Relaxed crystal structures

Zn3NiSn4P16O48 (P1), relaxed in r2SCAN:
{"group": "P1", "cell": {"a": 10.4, "b": 7.988, "c": 12.906, "alpha": 92.39, "beta": 72.94, "gamma": 86.97}, "sites": [["Ni", "1a", 0.2834, 0.4554, -0.0675], ["Zn", "1a", 0.36, -0.1272, 0.4263], ["Zn", "1a", 0.6808, 1.0634, 0.5982], ["Zn", "1a", 0.7066, 0.4584, 0.0867], ["Sn", "1a", 0.267, 0.1156, 0.7342], ["Sn", "1a", 0.2319, 0.273, 0.2953], ["Sn", "1a", 0.7492, 0.8458, 0.2679], ["Sn", "1a", 0.7913, 0.6938, 0.7554], ["P", "1a", 0.9455, 0.2847, 0.5084], ["P", "1a", 0.4756, 0.2287, 1.0423], ["P", "1a", 0.0338, 0.7302, 1.0529], ["P", "1a", 0.5634, 0.7162, 0.5467], ["P", "1a", 0.4714, 0.921, 0.1651], ["P", "1a", -0.0218, 0.5519, 0.3636], ["P", "1a", -0.0131, 0.9213, 0.8736], ["P", "1a", 0.4849, 0.4131, 0.6715], ["P", "1a", 0.5137, 0.6906, -0.0163], ["P", "1a", 0.0766, 0.7199, 0.5392], ["P", "1a", 0.4845, 0.222, 0.4706], ["P", "1a", 1.0094, 0.2461, -0.0094], ["P", "1a", 1.0478, 0.441, 0.6747], ["P", "1a", 0.5316, 0.0034, 0.8564], ["P", "1a", 0.5519, 0.5259, 0.348], ["P", "1a", 1.0345, 0.053, 0.1743], ["O", "1a", 0.3674, 0.1284, 0.4633], ["O", "1a", 0.1375, 0.2786, 0.9037], ["O", "1a", 0.0925, 0.2473, 0.4516], ["O", "1a", 0.3531, 0.3295, 0.0368], ["O", "1a", 0.8585, 0.1426, 0.5277], ["O", "1a", 0.5669, 0.2994, 1.1], ["O", "1a", 0.1273, 0.5801, 1.0426], ["O", "1a", 0.438, 0.8129, 0.5446], ["O", "1a", 0.0956, 0.887, 0.0991], ["O", "1a", 0.6133, 0.5801, 0.4445], ["O", "1a", 0.8868, 0.4312, 0.449], ["O", "1a", 0.4186, 0.064, 0.1002], ["O", "1a", 0.4328, 0.7593, 0.1047], ["O", "1a", 0.073, 0.632, 0.4273], ["O", "1a", 0.5269, 0.3339, 0.3671], ["O", "1a", 1.0574, 0.1992, 0.0925], ["O", "1a", 0.0981, -0.038, 0.7769], ["O", "1a", 0.363, 0.4158, 0.7698], ["O", "1a", 0.3771, -0.0606, 0.2775], ["O", "1a", 0.0716, 0.4413, 0.2732], ["O", "1a", 0.6195, 0.9182, 0.1452], ["O", "1a", 0.8931, 0.6856, 0.3361], ["O", "1a", 0.4237, 0.626, 0.3593], ["O", "1a", 0.122, 0.0804, 0.2452], ["O", "1a", 0.8875, 0.727, 0.1154], ["O", "1a", 0.6803, 0.8103, 0.5538], ["O", "1a", 0.6389, 0.5896, 0.9855], ["O", "1a", 0.9378, 0.7732, 0.6108], ["O", "1a", 0.4196, 0.6201, -0.0705], ["O", "1a", 0.1753, 0.8495, 0.5139], ["O", "1a", 0.6076, 0.1254, 0.4772], ["O", "1a", 0.8947, 0.3753, 0.0219], ["O", "1a", 0.6041, 0.3028, 0.6713], ["O", "1a", 0.9492, 0.0761, 0.9615], ["O", "1a", 0.5693, 0.855, 0.9246], ["O", "1a", 0.1359, 0.5627, 0.59], ["O", "1a", 0.9334, 0.3843, 0.6217], ["O", "1a", 0.5651, 0.1608, 0.9232], ["O", "1a", 0.047, 0.7795, 0.9315], ["O", "1a", 0.4321, 0.3632, 0.5692], ["O", "1a", 0.664, 0.5303, 0.243], ["O", "1a", 0.8865, 1.0446, 0.2262], ["O", "1a", 0.9694, 0.5435, 0.7751], ["O", "1a", 0.6401, 0.9841, 0.7496], ["O", "1a", 0.1346, 0.2928, 0.6817], ["O", "1a", 0.3869, 0.0122, 0.8628], ["O", "1a", 0.8587, 0.8742, 0.8548], ["O", "1a", 0.5255, 0.5999, 0.6487]]}

CuZn4Sn3P16O48 (P1), relaxed in r2SCAN:
{"group": "P1", "cell": {"a": 10.479, "b": 8.33, "c": 11.438, "alpha": 89.51, "beta": 70.21, "gamma": 91.5}, "sites": [["Zn", "1a", 0.2588, 0.4662, -0.0338], ["Zn", "1a", 0.2415, 0.0408, 0.4956], ["Zn", "1a", 0.726, 0.9619, 0.5383], ["Zn", "1a", 0.7909, 0.4998, 0.0062], ["Cu", "1a", 0.2553, 0.2479, 0.7305], ["Sn", "1a", 0.2378, 0.2993, 0.2463], ["Sn", "1a", 0.763, 0.7937, 0.2515], ["Sn", "1a", 0.7363, 0.7287, 0.783], ["P", "1a", 0.9608, 0.2504, 0.5116], ["P", "1a", 0.5268, 0.2587, 0.9922], ["P", "1a", 0.0465, 0.7476, 0.9789], ["P", "1a", 0.4695, 0.7445, 0.4942], ["P", "1a", 0.4594, 1.0033, 0.2017], ["P", "1a", -0.0408, 0.5187, 0.3304], ["P", "1a", 0.0203, 1.0057, 0.8023], ["P", "1a", 0.4772, 0.5067, 0.684], ["P", "1a", 0.4383, 0.7878, 0.0126], ["P", "1a", 0.0062, 0.7433, 0.5155], ["P", "1a", 0.5311, 0.2563, 0.4864], ["P", "1a", 0.9896, 0.226, 0.0091], ["P", "1a", 1.0126, 0.4738, 0.6953], ["P", "1a", 0.4899, 0.0271, 0.8086], ["P", "1a", 0.539, 0.4913, 0.2884], ["P", "1a", 1.0516, -0.0154, 0.1725], ["O", "1a", 0.3814, 0.2266, 0.5192], ["O", "1a", 0.1365, 0.2771, 0.9608], ["O", "1a", 0.109, 0.212, 0.468], ["O", "1a", 0.3811, 0.3063, 0.0276], ["O", "1a", 0.8578, 0.1191, 0.5558], ["O", "1a", 0.6361, 0.3825, 0.9746], ["O", "1a", 0.1401, 0.6178, 0.9235], ["O", "1a", 0.3691, 0.8686, 0.5069], ["O", "1a", 0.0877, 0.827, 0.0874], ["O", "1a", 0.464, 0.6176, 0.3913], ["O", "1a", 0.9287, 0.3471, 0.4044], ["O", "1a", 0.5378, 0.1236, 0.0883], ["O", "1a", 0.3846, 0.8734, 0.143], ["O", "1a", 0.0397, 0.6141, 0.4081], ["O", "1a", 0.5918, 0.3576, 0.359], ["O", "1a", 0.963, 0.0791, 0.1047], ["O", "1a", 0.1433, 0.0761, 0.6989], ["O", "1a", 0.3574, 0.4179, 0.7776], ["O", "1a", 0.348, 0.0924, 0.2964], ["O", "1a", 0.0532, 0.4974, 0.2024], ["O", "1a", 0.5592, 0.927, 0.2465], ["O", "1a", 0.8251, 0.591, 0.3499], ["O", "1a", 0.4392, 0.422, 0.2369], ["O", "1a", 0.1788, 0.0778, 0.1563], ["O", "1a", 0.8957, 0.7094, 0.0219], ["O", "1a", 0.617, 0.7899, 0.4702], ["O", "1a", 0.5898, 0.7824, 0.9727], ["O", "1a", 0.8563, 0.7785, 0.5571], ["O", "1a", 0.3555, 0.6394, 0.0217], ["O", "1a", 0.1086, 0.8756, 0.4782], ["O", "1a", 0.6241, 0.1236, 0.4777], ["O", "1a", 0.8816, 0.3402, 0.0681], ["O", "1a", 0.5574, 0.3867, 0.5809], ["O", "1a", 0.9543, 0.1447, 0.8966], ["O", "1a", 0.4017, 0.9158, 0.9224], ["O", "1a", 0.0363, 0.6448, 0.625], ["O", "1a", 0.9308, 0.3763, 0.6215], ["O", "1a", 0.5635, 0.1602, 0.8658], ["O", "1a", 0.0834, 0.8923, 0.8791], ["O", "1a", 0.414, 0.6336, 0.6171], ["O", "1a", 0.6627, 0.5718, 0.1944], ["O", "1a", 0.9593, 0.9353, 0.2981], ["O", "1a", 0.9157, 0.4925, 0.8235], ["O", "1a", 0.6065, 0.9313, 0.7245], ["O", "1a", 0.1475, 0.4063, 0.6779], ["O", "1a", 0.3964, 0.0971, 0.7514], ["O", "1a", 0.9121, 0.9292, 0.7656], ["O", "1a", 0.5705, 0.5845, 0.7396]]}
